Relaxed structures: CdAl4SbAs3Se

In CdAl4SbAs3Se, a fraction x of the As atoms was replaced by P. Every composition used one cell of 20 atoms with 6 of these sites, and the atoms and the lattice relaxed.

CdAl4SbAs2PSe (Pm), relaxed in PBEsol (VASP):
{"group": "Pm", "cell": {"a": 7.081, "b": 4.099, "c": 16.991, "beta": 97.84}, "sites": [["Al", "1a", 0.2, 0, 0.5919], ["Al", "1a", 0.4175, 0, 0.2027], ["Al", "1a", 0.5695, 0, 0.7899], ["Al", "1a", 0.802, 0, 0.3958], ["Al", "1b", 0.1165, 0.5, 0.7819], ["Al", "1b", 0.2961, 0.5, 0.3935], ["Al", "1b", 0.6921, 0.5, 0.5827], ["Al", "1b", 0.8822, 0.5, 0.2014], ["As", "1a", 0.453, 0, 0.3497], ["As", "1a", 0.8516, 0, 0.5419], ["As", "1b", 0.3428, 0.5, 0.541], ["As", "1b", 0.9477, 0.5, 0.3478], ["Cd", "1a", 0.9957, 0, 0.9843], ["Cd", "1b", 0.5056, 0.5, 0.0111], ["P", "1a", 0.2434, 0, 0.7351], ["P", "1b", 0.55, 0.5, 0.1592], ["Sb", "1a", 0.0509, 0, 0.1462], ["Sb", "1b", 0.7449, 0.5, 0.7393], ["Se", "1a", 0.6293, 0, 0.9332], ["Se", "1b", 0.1603, 0.5, 0.9244]]}

CdAl4SbAs2PSe (Pm), relaxed in r2SCAN (VASP):
{"group": "Pm", "cell": {"a": 7.091, "b": 4.099, "c": 17.055, "beta": 97.86}, "sites": [["Al", "1a", 0.1996, 0, 0.5916], ["Al", "1a", 0.4181, 0, 0.2036], ["Al", "1a", 0.5697, 0, 0.789], ["Al", "1a", 0.8017, 0, 0.396], ["Al", "1b", 0.116, 0.5, 0.7814], ["Al", "1b", 0.2964, 0.5, 0.3941], ["Al", "1b", 0.6921, 0.5, 0.5824], ["Al", "1b", 0.8828, 0.5, 0.2026], ["As", "1a", 0.4529, 0, 0.35], ["As", "1a", 0.8512, 0, 0.5414], ["As", "1b", 0.3431, 0.5, 0.541], ["As", "1b", 0.9481, 0.5, 0.3484], ["Cd", "1a", 0.9955, 0, 0.9853], ["Cd", "1b", 0.5051, 0.5, 0.0113], ["P", "1a", 0.2437, 0, 0.7345], ["P", "1b", 0.5512, 0.5, 0.1601], ["Sb", "1a", 0.0513, 0, 0.1474], ["Sb", "1b", 0.7447, 0.5, 0.7384], ["Se", "1a", 0.6287, 0, 0.9315], ["Se", "1b", 0.159, 0.5, 0.923]]}

CdAl4SbAsP2Se (Pm), relaxed in PBEsol (VASP):
{"group": "Pm", "cell": {"a": 7.021, "b": 4.064, "c": 16.883, "beta": 97.83}, "sites": [["Al", "1a", 0.2046, 0, 0.5886], ["Al", "1a", 0.4166, 0, 0.2049], ["Al", "1a", 0.5696, 0, 0.7895], ["Al", "1a", 0.8065, 0, 0.3934], ["Al", "1b", 0.1161, 0.5, 0.7798], ["Al", "1b", 0.2896, 0.5, 0.3963], ["Al", "1b", 0.6829, 0.5, 0.5787], ["Al", "1b", 0.8866, 0.5, 0.207], ["As", "1a", 0.4512, 0, 0.3522], ["As", "1a", 0.8514, 0, 0.5398], ["Cd", "1a", 0.9971, 0, 0.9847], ["Cd", "1b", 0.5081, 0.5, 0.0135], ["P", "1a", 0.244, 0, 0.7324], ["P", "1b", 0.3401, 0.5, 0.5399], ["P", "1b", 0.5529, 0.5, 0.1623], ["P", "1b", 0.9488, 0.5, 0.3495], ["Sb", "1a", 0.0501, 0, 0.1474], ["Sb", "1b", 0.743, 0.5, 0.7365], ["Se", "1a", 0.6293, 0, 0.9334], ["Se", "1b", 0.1625, 0.5, 0.9233]]}

CdAl4SbAsP2Se (Pm), relaxed in r2SCAN (VASP):
{"group": "Pm", "cell": {"a": 7.034, "b": 4.065, "c": 16.95, "beta": 97.85}, "sites": [["Al", "1a", 0.204, 0, 0.5884], ["Al", "1a", 0.4177, 0, 0.2056], ["Al", "1a", 0.5698, 0, 0.7886], ["Al", "1a", 0.8063, 0, 0.3939], ["Al", "1b", 0.1156, 0.5, 0.7795], ["Al", "1b", 0.2903, 0.5, 0.3965], ["Al", "1b", 0.6835, 0.5, 0.5788], ["Al", "1b", 0.8869, 0.5, 0.2078], ["As", "1a", 0.4515, 0, 0.3523], ["As", "1a", 0.851, 0, 0.5395], ["Cd", "1a", 0.9965, 0, 0.9859], ["Cd", "1b", 0.507, 0.5, 0.0134], ["P", "1a", 0.2442, 0, 0.732], ["P", "1b", 0.3407, 0.5, 0.5398], ["P", "1b", 0.554, 0.5, 0.1629], ["P", "1b", 0.9491, 0.5, 0.3499], ["Sb", "1a", 0.051, 0, 0.1488], ["Sb", "1b", 0.743, 0.5, 0.7358], ["Se", "1a", 0.6285, 0, 0.9316], ["Se", "1b", 0.1604, 0.5, 0.922]]}

Cd2Al8Sb2AsP5Se2 (Pm), relaxed in PBEsol (VASP):
{"group": "Pm", "cell": {"a": 6.993, "b": 4.047, "c": 16.836, "beta": 97.86}, "sites": [["Al", "1a", 0.1971, 0, 0.5865], ["Al", "1a", 0.4176, 0, 0.2055], ["Al", "1a", 0.5682, 0, 0.7871], ["Al", "1a", 0.808, 0, 0.3975], ["Al", "1b", 0.1159, 0.5, 0.78], ["Al", "1b", 0.2898, 0.5, 0.3967], ["Al", "1b", 0.6899, 0.5, 0.5762], ["Al", "1b", 0.8858, 0.5, 0.2089], ["As", "1a", 0.4531, 0, 0.3531], ["Cd", "1a", 0.9965, 0, 0.9856], ["Cd", "1b", 0.51, 0.5, 0.0131], ["P", "1a", 0.241, 0, 0.731], ["P", "1a", 0.8509, 0, 0.5396], ["P", "1b", 0.3414, 0.5, 0.5401], ["P", "1b", 0.5528, 0.5, 0.1621], ["P", "1b", 0.9481, 0.5, 0.3518], ["Sb", "1a", 0.0497, 0, 0.1488], ["Sb", "1b", 0.7435, 0.5, 0.7343], ["Se", "1a", 0.6291, 0, 0.9315], ["Se", "1b", 0.1626, 0.5, 0.9237]]}

Cd2Al8Sb2AsP5Se2 (Pm), relaxed in r2SCAN (VASP):
{"group": "Pm", "cell": {"a": 7.007, "b": 4.049, "c": 16.902, "beta": 97.86}, "sites": [["Al", "1a", 0.1971, 0, 0.5866], ["Al", "1a", 0.4189, 0, 0.2062], ["Al", "1a", 0.5685, 0, 0.7865], ["Al", "1a", 0.8078, 0, 0.3977], ["Al", "1b", 0.1152, 0.5, 0.7795], ["Al", "1b", 0.2905, 0.5, 0.397], ["Al", "1b", 0.6902, 0.5, 0.5763], ["Al", "1b", 0.8866, 0.5, 0.2096], ["As", "1a", 0.4532, 0, 0.3531], ["Cd", "1a", 0.9956, 0, 0.9868], ["Cd", "1b", 0.5079, 0.5, 0.013], ["P", "1a", 0.2416, 0, 0.7308], ["P", "1a", 0.8508, 0, 0.5392], ["P", "1b", 0.3418, 0.5, 0.5399], ["P", "1b", 0.5542, 0.5, 0.1628], ["P", "1b", 0.9487, 0.5, 0.352], ["Sb", "1a", 0.051, 0, 0.15], ["Sb", "1b", 0.7433, 0.5, 0.7337], ["Se", "1a", 0.6281, 0, 0.93], ["Se", "1b", 0.16, 0.5, 0.9223]]}

CdAl4SbP3Se (Pm), relaxed in PBEsol (VASP):
{"group": "Pm", "cell": {"a": 6.963, "b": 4.031, "c": 16.782, "beta": 97.78}, "sites": [["Al", "1a", 0.1968, 0, 0.5844], ["Al", "1a", 0.4189, 0, 0.2101], ["Al", "1a", 0.567, 0, 0.788], ["Al", "1a", 0.8014, 0, 0.3957], ["Al", "1b", 0.1157, 0.5, 0.7791], ["Al", "1b", 0.2966, 0.5, 0.3941], ["Al", "1b", 0.6899, 0.5, 0.5762], ["Al", "1b", 0.8863, 0.5, 0.2091], ["Cd", "1a", 0.9971, 0, 0.9858], ["Cd", "1b", 0.5079, 0.5, 0.0153], ["P", "1a", 0.2406, 0, 0.7294], ["P", "1a", 0.4536, 0, 0.3534], ["P", "1a", 0.8493, 0, 0.5384], ["P", "1b", 0.3423, 0.5, 0.5378], ["P", "1b", 0.552, 0.5, 0.1647], ["P", "1b", 0.9495, 0.5, 0.3518], ["Sb", "1a", 0.0522, 0, 0.1493], ["Sb", "1b", 0.7425, 0.5, 0.7346], ["Se", "1a", 0.6281, 0, 0.9329], ["Se", "1b", 0.1631, 0.5, 0.9231]]}

CdAl4SbP3Se (Pm), relaxed in r2SCAN (VASP):
{"group": "Pm", "cell": {"a": 6.977, "b": 4.033, "c": 16.85, "beta": 97.8}, "sites": [["Al", "1a", 0.1969, 0, 0.5846], ["Al", "1a", 0.42, 0, 0.2106], ["Al", "1a", 0.5676, 0, 0.7872], ["Al", "1a", 0.8015, 0, 0.396], ["Al", "1b", 0.115, 0.5, 0.7787], ["Al", "1b", 0.297, 0.5, 0.3946], ["Al", "1b", 0.6902, 0.5, 0.5762], ["Al", "1b", 0.8868, 0.5, 0.2098], ["Cd", "1a", 0.9963, 0, 0.987], ["Cd", "1b", 0.5062, 0.5, 0.0151], ["P", "1a", 0.2413, 0, 0.7294], ["P", "1a", 0.4538, 0, 0.3533], ["P", "1a", 0.8493, 0, 0.5381], ["P", "1b", 0.3427, 0.5, 0.5379], ["P", "1b", 0.5533, 0.5, 0.1652], ["P", "1b", 0.9498, 0.5, 0.352], ["Sb", "1a", 0.0531, 0, 0.1505], ["Sb", "1b", 0.7425, 0.5, 0.7339], ["Se", "1a", 0.6272, 0, 0.9312], ["Se", "1b", 0.1605, 0.5, 0.9218]]}
